Relaxed structures: ZrS2 on MgAl2S4

In the stack, the two sheets are strained by up to about 3% to share a cell.

The stack (Al14Mg7S42Zr7), relaxed in r2SCAN+rVV10:
70
Lattice="9.7312 0 0 4.8656 8.4275 0 0 0 29.2467" pbc="T T F"
S 0 0 7.002
S 6.256 1.203 7.001
S 2.78 2.408 7.001
S 9.035 3.611 7.002
S 5.561 4.816 7.001
S 11.817 6.02 7.002
S 8.34 7.224 7.002
Al 4.171 0.804 7.96
Al 10.427 2.006 7.96
Al 6.949 3.21 7.959
Al 3.476 4.413 7.96
Al 9.731 5.618 7.955
Al 6.255 6.822 7.959
Al 12.511 8.027 7.96
S 4.165 0.803 10.115
S 10.425 2.007 10.115
S 6.953 3.209 10.114
S 3.477 4.418 10.114
S 9.731 5.617 10.111
S 6.256 6.823 10.114
S 12.511 8.026 10.115
Mg 0 0 11.512
Mg 6.25 1.201 11.497
Mg 2.773 2.419 11.507
Mg 9.04 3.616 11.498
Mg 5.574 4.817 11.505
Mg 11.811 6.02 11.498
Mg 8.344 7.216 11.498
S 2.091 0.4 12.881
S 8.339 1.61 12.88
S 4.864 2.81 12.878
S 11.119 4.017 12.887
S 7.648 5.216 12.884
S 4.168 6.417 12.882
S 10.426 7.624 12.882
Al 2.084 0.397 15.035
Al 8.347 1.607 15.033
Al 4.862 2.811 15.03
Al 11.118 4.015 15.041
Al 7.647 5.218 15.038
Al 4.168 6.424 15.035
Al 10.427 7.618 15.035
S 0.001 0.001 15.994
S 6.259 1.205 15.968
S 2.776 2.401 15.984
S 9.032 3.616 15.994
S 5.555 4.817 15.982
S 11.82 6.018 15.996
S 8.345 7.222 15.992
S 5.866 0.97 19.376
S 9.347 2.174 19.355
S 3.095 3.386 19.367
S 6.575 4.582 19.365
S 10.039 5.787 19.352
S 13.516 6.989 19.355
S 7.26 8.201 19.356
Zr 0.312 0.17 20.798
Zr 3.785 1.374 20.806
Zr 7.263 2.577 20.803
Zr 10.736 3.782 20.798
Zr 4.482 4.986 20.803
Zr 7.958 6.189 20.8
Zr 11.431 7.391 20.803
S 7.957 0.569 22.242
S 1.698 1.776 22.241
S 5.178 2.98 22.244
S 8.655 4.182 22.243
S 12.126 5.387 22.243
S 5.872 6.592 22.241
S 9.343 7.791 22.244
